Relaxed structures: BiSbAlS4Br

Biaxial strain was applied to BiSbAlS4Br in the (001) plane. Positive strain is tensile. Indices refer to the conventional cell of the ordered crystal (Cm). The atoms and the rest of the lattice relaxed, so that the only stress is the imposed one.

BiSbAlS4Br (Cm), relaxed in r2SCAN+D3(BJ) (our DFT code):
{"group": "Cm", "cell": {"a": 12.051, "b": 3.727, "c": 9.401, "beta": 117.35}, "sites": [["Al", "2a", 0.0053, 0, 0.9981], ["Bi", "2a", 0.2964, 0.5, 0.2478], ["Br", "2a", 0.49, 0, 0.4957], ["S", "2a", 0.1101, 0.5, 0.9405], ["S", "2a", 0.1504, 0, 0.2745], ["S", "2a", 0.3425, 0.5, 0.7241], ["S", "2a", 0.3893, 0, 0.0508], ["Sb", "2a", 0.2161, 0, 0.7685]]}

BiSbAlS4Br (Cm), relaxed in rVV10 (our DFT code):
{"group": "Cm", "cell": {"a": 12.276, "b": 3.798, "c": 9.309, "beta": 117.04}, "sites": [["Al", "2a", 0.4951, 0.5, 0.0015], ["Bi", "2a", 0.2058, 0, 0.7492], ["Br", "2a", 0.0074, 0.5, 0.5021], ["S", "2a", 0.1107, 0.5, 0.9472], ["S", "2a", 0.1557, 0, 0.2812], ["S", "2a", 0.3511, 0.5, 0.7202], ["S", "2a", 0.391, 0, 0.0612], ["Sb", "2a", 0.2833, 0.5, 0.2376]]}

BiSbAlS4Br (Cm), relaxed in LDA (VASP):
{"group": "Cm", "cell": {"a": 11.794, "b": 3.711, "c": 9.085, "beta": 116.67}, "sites": [["Al", "2a", 0.4964, 0.5, 0.0022], ["Bi", "2a", 0.201, 0, 0.7498], ["Br", "2a", 0.0051, 0.5, 0.4997], ["S", "2a", 0.1115, 0.5, 0.9459], ["S", "2a", 0.157, 0, 0.2812], ["S", "2a", 0.3506, 0.5, 0.7202], ["S", "2a", 0.3886, 0, 0.063], ["Sb", "2a", 0.2899, 0.5, 0.2378]]}

BiSbAlS4Br (Cm), relaxed in r2SCAN+D3(BJ)-ATM (our DFT code):
{"group": "Cm", "cell": {"a": 12.074, "b": 3.729, "c": 9.491, "beta": 117.57}, "sites": [["Al", "2a", 0.0053, 0, 0.9981], ["Bi", "2a", 0.2969, 0.5, 0.2464], ["Br", "2a", 0.4895, 0, 0.495], ["S", "2a", 0.1099, 0.5, 0.9409], ["S", "2a", 0.1509, 0, 0.2722], ["S", "2a", 0.3419, 0.5, 0.7263], ["S", "2a", 0.3896, 0, 0.0506], ["Sb", "2a", 0.2159, 0, 0.7705]]}

BiSbAlS4Br (Cm), relaxed in HSE06+D3(BJ) (our DFT code):
{"group": "Cm", "cell": {"a": 11.814, "b": 3.695, "c": 8.994, "beta": 116.35}, "sites": [["Al", "2a", 0.0044, 0, 0.9983], ["Bi", "2a", 0.2949, 0.5, 0.2523], ["Br", "2a", 0.4937, 0, 0.4991], ["S", "2a", 0.112, 0.5, 0.9391], ["S", "2a", 0.1482, 0, 0.283], ["S", "2a", 0.3446, 0.5, 0.7161], ["S", "2a", 0.3874, 0, 0.0516], ["Sb", "2a", 0.2149, 0, 0.7605]]}

BiSbAlS4Br (Cm), -0.8% biaxial strain in the (001) plane, relaxed in r2SCAN+D3(BJ) (our DFT code):
{"group": "Cm", "cell": {"a": 11.956, "b": 3.697, "c": 9.466, "beta": 117.09}, "sites": [["Al", "2a", 0.0051, 0, 0.9982], ["Bi", "2a", 0.2973, 0.5, 0.2477], ["Br", "2a", 0.4901, 0, 0.496], ["S", "2a", 0.1115, 0.5, 0.9422], ["S", "2a", 0.1493, 0, 0.2734], ["S", "2a", 0.3434, 0.5, 0.7249], ["S", "2a", 0.3883, 0, 0.0491], ["Sb", "2a", 0.2151, 0, 0.7685]]}

BiSbAlS4Br (Cm), -0.8% biaxial strain in the (001) plane, relaxed in rVV10 (our DFT code):
{"group": "Cm", "cell": {"a": 12.176, "b": 3.768, "c": 9.379, "beta": 116.77}, "sites": [["Al", "2a", 0.0047, 0, 0.9987], ["Bi", "2a", 0.295, 0.5, 0.2504], ["Br", "2a", 0.4927, 0, 0.4983], ["S", "2a", 0.1102, 0.5, 0.9404], ["S", "2a", 0.1479, 0, 0.2785], ["S", "2a", 0.3453, 0.5, 0.7199], ["S", "2a", 0.3885, 0, 0.0512], ["Sb", "2a", 0.2158, 0, 0.7627]]}

BiSbAlS4Br (Cm), -0.8% biaxial strain in the (001) plane, relaxed in LDA (VASP):
{"group": "Cm", "cell": {"a": 11.698, "b": 3.681, "c": 9.191, "beta": 116.52}, "sites": [["Al", "2a", 0.4965, 0.5, 0.0022], ["Bi", "2a", 0.1998, 0, 0.7507], ["Br", "2a", 0.0051, 0.5, 0.4993], ["S", "2a", 0.1126, 0.5, 0.9479], ["S", "2a", 0.1561, 0, 0.2792], ["S", "2a", 0.3516, 0.5, 0.7225], ["S", "2a", 0.3874, 0, 0.0611], ["Sb", "2a", 0.291, 0.5, 0.2371]]}

BiSbAlS4Br (Cm), -0.8% biaxial strain in the (001) plane, relaxed in r2SCAN+D3(BJ)-ATM (our DFT code):
{"group": "Cm", "cell": {"a": 11.975, "b": 3.699, "c": 9.556, "beta": 117.29}, "sites": [["Al", "2a", 0.0052, 0, 0.9982], ["Bi", "2a", 0.2978, 0.5, 0.2465], ["Br", "2a", 0.4896, 0, 0.4952], ["S", "2a", 0.1114, 0.5, 0.9427], ["S", "2a", 0.1498, 0, 0.2711], ["S", "2a", 0.3428, 0.5, 0.7271], ["S", "2a", 0.3885, 0, 0.0488], ["Sb", "2a", 0.2149, 0, 0.7704]]}

BiSbAlS4Br (Cm), -0.8% biaxial strain in the (001) plane, relaxed in HSE06+D3(BJ) (our DFT code):
{"group": "Cm", "cell": {"a": 11.724, "b": 3.667, "c": 9.078, "beta": 116.13}, "sites": [["Al", "2a", 0.0044, 0, 0.9984], ["Bi", "2a", 0.2956, 0.5, 0.252], ["Br", "2a", 0.493, 0, 0.4991], ["S", "2a", 0.1133, 0.5, 0.9409], ["S", "2a", 0.1469, 0, 0.2814], ["S", "2a", 0.3458, 0.5, 0.7173], ["S", "2a", 0.3865, 0, 0.0497], ["Sb", "2a", 0.2145, 0, 0.7612]]}

BiSbAlS4Br (Cm), -1.6% biaxial strain in the (001) plane, relaxed in r2SCAN+D3(BJ) (our DFT code):
{"group": "Cm", "cell": {"a": 11.86, "b": 3.667, "c": 9.543, "beta": 116.85}, "sites": [["Al", "2a", 0.005, 0, 0.9983], ["Bi", "2a", 0.2983, 0.5, 0.2476], ["Br", "2a", 0.4901, 0, 0.4961], ["S", "2a", 0.1129, 0.5, 0.944], ["S", "2a", 0.1481, 0, 0.272], ["S", "2a", 0.3443, 0.5, 0.726], ["S", "2a", 0.3872, 0, 0.0473], ["Sb", "2a", 0.2141, 0, 0.7687]]}

BiSbAlS4Br (Cm), -1.6% biaxial strain in the (001) plane, relaxed in rVV10 (our DFT code):
{"group": "Cm", "cell": {"a": 12.077, "b": 3.737, "c": 9.456, "beta": 116.51}, "sites": [["Al", "2a", 0.0046, 0, 0.9988], ["Bi", "2a", 0.2959, 0.5, 0.25], ["Br", "2a", 0.4929, 0, 0.4986], ["S", "2a", 0.1114, 0.5, 0.9421], ["S", "2a", 0.1468, 0, 0.2773], ["S", "2a", 0.3462, 0.5, 0.7209], ["S", "2a", 0.3875, 0, 0.0495], ["Sb", "2a", 0.2148, 0, 0.7628]]}

BiSbAlS4Br (Cm), -1.6% biaxial strain in the (001) plane, relaxed in LDA (VASP):
{"group": "Cm", "cell": {"a": 11.604, "b": 3.651, "c": 9.298, "beta": 116.37}, "sites": [["Al", "2a", 0.0035, 0, 0.9978], ["Bi", "2a", 0.3015, 0.5, 0.2487], ["Br", "2a", 0.4946, 0, 0.501], ["S", "2a", 0.114, 0.5, 0.9409], ["S", "2a", 0.1473, 0, 0.2752], ["S", "2a", 0.3449, 0.5, 0.7227], ["S", "2a", 0.3862, 0, 0.0501], ["Sb", "2a", 0.208, 0, 0.7635]]}

BiSbAlS4Br (Cm), -1.6% biaxial strain in the (001) plane, relaxed in r2SCAN+D3(BJ)-ATM (our DFT code):
{"group": "Cm", "cell": {"a": 11.879, "b": 3.67, "c": 9.632, "beta": 117.04}, "sites": [["Al", "2a", 0.495, 0.5, 0.0017], ["Bi", "2a", 0.2012, 0, 0.7535], ["Br", "2a", 0.0104, 0.5, 0.5047], ["S", "2a", 0.1127, 0.5, 0.9531], ["S", "2a", 0.1562, 0, 0.2718], ["S", "2a", 0.3514, 0.5, 0.7302], ["S", "2a", 0.3871, 0, 0.0555], ["Sb", "2a", 0.2861, 0.5, 0.2295]]}

BiSbAlS4Br (Cm), -1.6% biaxial strain in the (001) plane, relaxed in HSE06+D3(BJ) (our DFT code):
{"group": "Cm", "cell": {"a": 11.629, "b": 3.637, "c": 9.171, "beta": 115.99}, "sites": [["Al", "2a", 0.0042, 0, 0.9985], ["Bi", "2a", 0.2968, 0.5, 0.2511], ["Br", "2a", 0.4935, 0, 0.4995], ["S", "2a", 0.1144, 0.5, 0.9426], ["S", "2a", 0.1461, 0, 0.2796], ["S", "2a", 0.3465, 0.5, 0.719], ["S", "2a", 0.3854, 0, 0.0481], ["Sb", "2a", 0.2132, 0, 0.7617]]}

BiSbAlS4Br (Cm), -2.4% biaxial strain in the (001) plane, relaxed in r2SCAN+D3(BJ) (our DFT code):
{"group": "Cm", "cell": {"a": 11.764, "b": 3.637, "c": 9.63, "beta": 116.64}, "sites": [["Al", "2a", 0.0049, 0, 0.9984], ["Bi", "2a", 0.2994, 0.5, 0.2474], ["Br", "2a", 0.49, 0, 0.4963], ["S", "2a", 0.1144, 0.5, 0.9459], ["S", "2a", 0.147, 0, 0.2705], ["S", "2a", 0.3452, 0.5, 0.7271], ["S", "2a", 0.386, 0, 0.0454], ["Sb", "2a", 0.2131, 0, 0.769]]}

BiSbAlS4Br (Cm), -2.4% biaxial strain in the (001) plane, relaxed in rVV10 (our DFT code):
{"group": "Cm", "cell": {"a": 11.979, "b": 3.707, "c": 9.546, "beta": 116.27}, "sites": [["Al", "2a", 0.0045, 0, 0.9989], ["Bi", "2a", 0.2969, 0.5, 0.2497], ["Br", "2a", 0.4926, 0, 0.4988], ["S", "2a", 0.1128, 0.5, 0.9439], ["S", "2a", 0.1457, 0, 0.2757], ["S", "2a", 0.3471, 0.5, 0.7222], ["S", "2a", 0.3864, 0, 0.0476], ["Sb", "2a", 0.214, 0, 0.7633]]}

BiSbAlS4Br (Cm), -2.4% biaxial strain in the (001) plane, relaxed in LDA (VASP):
{"group": "Cm", "cell": {"a": 11.51, "b": 3.622, "c": 9.406, "beta": 116.23}, "sites": [["Al", "2a", 0.4966, 0.5, 0.0021], ["Bi", "2a", 0.1973, 0, 0.7518], ["Br", "2a", 0.0056, 0.5, 0.4988], ["S", "2a", 0.115, 0.5, 0.952], ["S", "2a", 0.1541, 0, 0.2754], ["S", "2a", 0.3538, 0.5, 0.7269], ["S", "2a", 0.3845, 0, 0.0569], ["Sb", "2a", 0.2931, 0.5, 0.236]]}

BiSbAlS4Br (Cm), -2.4% biaxial strain in the (001) plane, relaxed in r2SCAN+D3(BJ)-ATM (our DFT code):
{"group": "Cm", "cell": {"a": 11.783, "b": 3.64, "c": 9.72, "beta": 116.83}, "sites": [["Al", "2a", 0.4951, 0.5, 0.0017], ["Bi", "2a", 0.2, 0, 0.7536], ["Br", "2a", 0.0105, 0.5, 0.5046], ["S", "2a", 0.1138, 0.5, 0.9549], ["S", "2a", 0.1553, 0, 0.2707], ["S", "2a", 0.3525, 0.5, 0.7317], ["S", "2a", 0.3857, 0, 0.0536], ["Sb", "2a", 0.2871, 0.5, 0.2292]]}

BiSbAlS4Br (Cm), -2.4% biaxial strain in the (001) plane, relaxed in HSE06+D3(BJ) (our DFT code):
{"group": "Cm", "cell": {"a": 11.535, "b": 3.607, "c": 9.263, "beta": 115.75}, "sites": [["Al", "2a", 0.0042, 0, 0.9985], ["Bi", "2a", 0.2979, 0.5, 0.2507], ["Br", "2a", 0.493, 0, 0.4996], ["S", "2a", 0.1158, 0.5, 0.9444], ["S", "2a", 0.1449, 0, 0.2779], ["S", "2a", 0.3475, 0.5, 0.7204], ["S", "2a", 0.3843, 0, 0.0463], ["Sb", "2a", 0.2124, 0, 0.7623]]}

BiSbAlS4Br (Cm), -2.4% biaxial strain in the (001) plane, other dimensions held, relaxed in r2SCAN+D3(BJ) (our DFT code):
{"group": "Cm", "cell": {"a": 11.763, "b": 3.637, "c": 9.356, "beta": 116.8}, "sites": [["Al", "2a", 0.0044, 0, 0.9985], ["Bi", "2a", 0.2979, 0.5, 0.2502], ["Br", "2a", 0.4928, 0, 0.4989], ["S", "2a", 0.1129, 0.5, 0.9426], ["S", "2a", 0.1476, 0, 0.2781], ["S", "2a", 0.3447, 0.5, 0.72], ["S", "2a", 0.3868, 0, 0.0482], ["Sb", "2a", 0.2129, 0, 0.7635]]}

BiSbAlS4Br (Cm), -2.4% biaxial strain in the (001) plane, other dimensions held, relaxed in rVV10 (our DFT code):
{"group": "Cm", "cell": {"a": 11.979, "b": 3.707, "c": 9.262, "beta": 116.48}, "sites": [["Al", "2a", 0.0041, 0, 0.999], ["Bi", "2a", 0.2953, 0.5, 0.2534], ["Br", "2a", 0.4949, 0, 0.5004], ["S", "2a", 0.1115, 0.5, 0.9409], ["S", "2a", 0.1461, 0, 0.2836], ["S", "2a", 0.3468, 0.5, 0.7147], ["S", "2a", 0.3872, 0, 0.0504], ["Sb", "2a", 0.214, 0, 0.7576]]}

BiSbAlS4Br (Cm), -2.4% biaxial strain in the (001) plane, other dimensions held, relaxed in LDA (VASP):
{"group": "Cm", "cell": {"a": 11.509, "b": 3.622, "c": 9.063, "beta": 116.19}, "sites": [["Al", "2a", 0.4968, 0.5, 0.0019], ["Bi", "2a", 0.1999, 0, 0.7471], ["Br", "2a", 0.0036, 0.5, 0.4973], ["S", "2a", 0.114, 0.5, 0.9487], ["S", "2a", 0.1537, 0, 0.2851], ["S", "2a", 0.3542, 0.5, 0.7167], ["S", "2a", 0.386, 0, 0.0607], ["Sb", "2a", 0.2918, 0.5, 0.2425]]}

BiSbAlS4Br (Cm), -2.4% biaxial strain in the (001) plane, other dimensions held, relaxed in r2SCAN+D3(BJ)-ATM (our DFT code):
{"group": "Cm", "cell": {"a": 11.781, "b": 3.64, "c": 9.444, "beta": 117.02}, "sites": [["Al", "2a", 0.0044, 0, 0.9984], ["Bi", "2a", 0.2985, 0.5, 0.249], ["Br", "2a", 0.4925, 0, 0.4985], ["S", "2a", 0.1128, 0.5, 0.9431], ["S", "2a", 0.1482, 0, 0.2759], ["S", "2a", 0.3441, 0.5, 0.7221], ["S", "2a", 0.387, 0, 0.0478], ["Sb", "2a", 0.2125, 0, 0.7652]]}

BiSbAlS4Br (Cm), -2.4% biaxial strain in the (001) plane, other dimensions held, relaxed in HSE06+D3(BJ) (our DFT code):
{"group": "Cm", "cell": {"a": 11.535, "b": 3.607, "c": 8.956, "beta": 115.79}, "sites": [["Al", "2a", 0.0038, 0, 0.9986], ["Bi", "2a", 0.2961, 0.5, 0.2549], ["Br", "2a", 0.4955, 0, 0.5011], ["S", "2a", 0.1146, 0.5, 0.9409], ["S", "2a", 0.1449, 0, 0.2863], ["S", "2a", 0.3474, 0.5, 0.7125], ["S", "2a", 0.3851, 0, 0.0493], ["Sb", "2a", 0.2127, 0, 0.7564]]}
